Relaxed structures: Fm-3m Ir(110) on Fm-3m CoSi2(110)

2 cells of Ir(110) on 1 of CoSi2(110), with [001] along [1-10]; the film is strained by −2.1% and −2.1% in the plane and +1.5% along its normal. The learned potential PET-MAD placed the film on the substrate, for up to three pairs of terminations. DFT then relaxed up to 6 Å on each side of the interface, with the rest of the substrate held and the rest of the film rigid, and the same atoms of each slab alone.

The interface (7 Co, 18 Ir and 14 Si atoms), relaxed in r2SCAN+rVV10:
39
Lattice="3.7533 0 0 0 5.3079 0 0 0 38.4" pbc="T T F"
Co 3.749 0.003 7.21
Si 1.874 1.279 7.279
Si 1.873 4.032 7.274
Si 0 1.322 9.053
Co 1.876 2.656 9.079
Si 0 3.993 9.053
Co 3.751 0.001 10.921
Si 1.876 1.327 10.953
Si 1.876 3.986 10.955
Si 0 1.327 12.804
Co 1.877 2.654 12.804
Si 0 3.981 12.804
Si 1.877 1.315 14.661
Si 1.877 3.992 14.662
Co 0 5.307 14.696
Co 1.877 2.652 16.524
Si 0 1.291 16.568
Si 0 4.013 16.568
Si 1.877 1.365 18.341
Si 1.877 3.936 18.342
Co 0 5.305 18.508
Ir 1.877 2.649 20.336
Ir 1.877 5.303 20.325
Ir 0 1.327 21.712
Ir 0 3.97 21.712
Ir 1.877 5.303 23.045
Ir 1.877 2.649 23.08
Ir 0 1.322 24.444
Ir 0 3.975 24.444
Ir 1.877 2.649 25.83
Ir 1.877 5.303 25.83
Ir 0 1.322 27.162
Ir 0 3.976 27.162
Ir 1.878 2.648 28.556
Ir 1.878 5.302 28.556
Ir 0.003 1.321 29.964
Ir 0.003 3.975 29.964
Ir 1.881 2.648 31.202
Ir 1.881 5.302 31.202

The slab of Fm-3m CoSi2(110) alone (7 Co and 14 Si atoms), relaxed in r2SCAN+rVV10:
21
Lattice="3.7533 0 0 0 5.3079 0 0 0 25.6" pbc="T T F"
Co 3.749 0.003 7.206
Si 1.874 1.279 7.275
Si 1.873 4.032 7.27
Si 0 1.322 9.049
Si 0 3.993 9.049
Co 1.876 2.656 9.075
Co 3.751 0.001 10.916
Si 1.876 1.327 10.949
Si 1.876 3.986 10.951
Si 0 1.327 12.8
Co 1.877 2.654 12.8
Si 0 3.981 12.8
Co 0 0 14.683
Si 1.877 1.317 14.662
Si 1.877 3.992 14.662
Co 1.878 2.654 16.545
Si 0.001 1.312 16.555
Si 0.001 3.995 16.555
Si 1.878 1.306 18.335
Si 1.878 4.001 18.336
Co 0.002 5.307 18.458

The strained slab of Fm-3m Ir(110) alone (18 Ir atoms), relaxed in r2SCAN+rVV10:
18
Lattice="3.7533 0 0 0 5.3079 0 0 0 24" pbc="T T F"
Ir 1.877 2.645 6.614
Ir 1.877 5.299 6.614
Ir 0 1.318 7.863
Ir 0 3.972 7.863
Ir 1.876 2.645 9.281
Ir 1.876 5.299 9.281
Ir 3.752 1.318 10.643
Ir 3.752 3.972 10.643
Ir 1.875 2.646 12.01
Ir 1.875 5.3 12.01
Ir 3.752 1.319 13.342
Ir 3.752 3.973 13.342
Ir 1.876 2.645 14.736
Ir 1.876 5.299 14.736
Ir 0.002 1.318 16.144
Ir 0.002 3.972 16.144
Ir 1.88 2.645 17.383
Ir 1.88 5.299 17.383
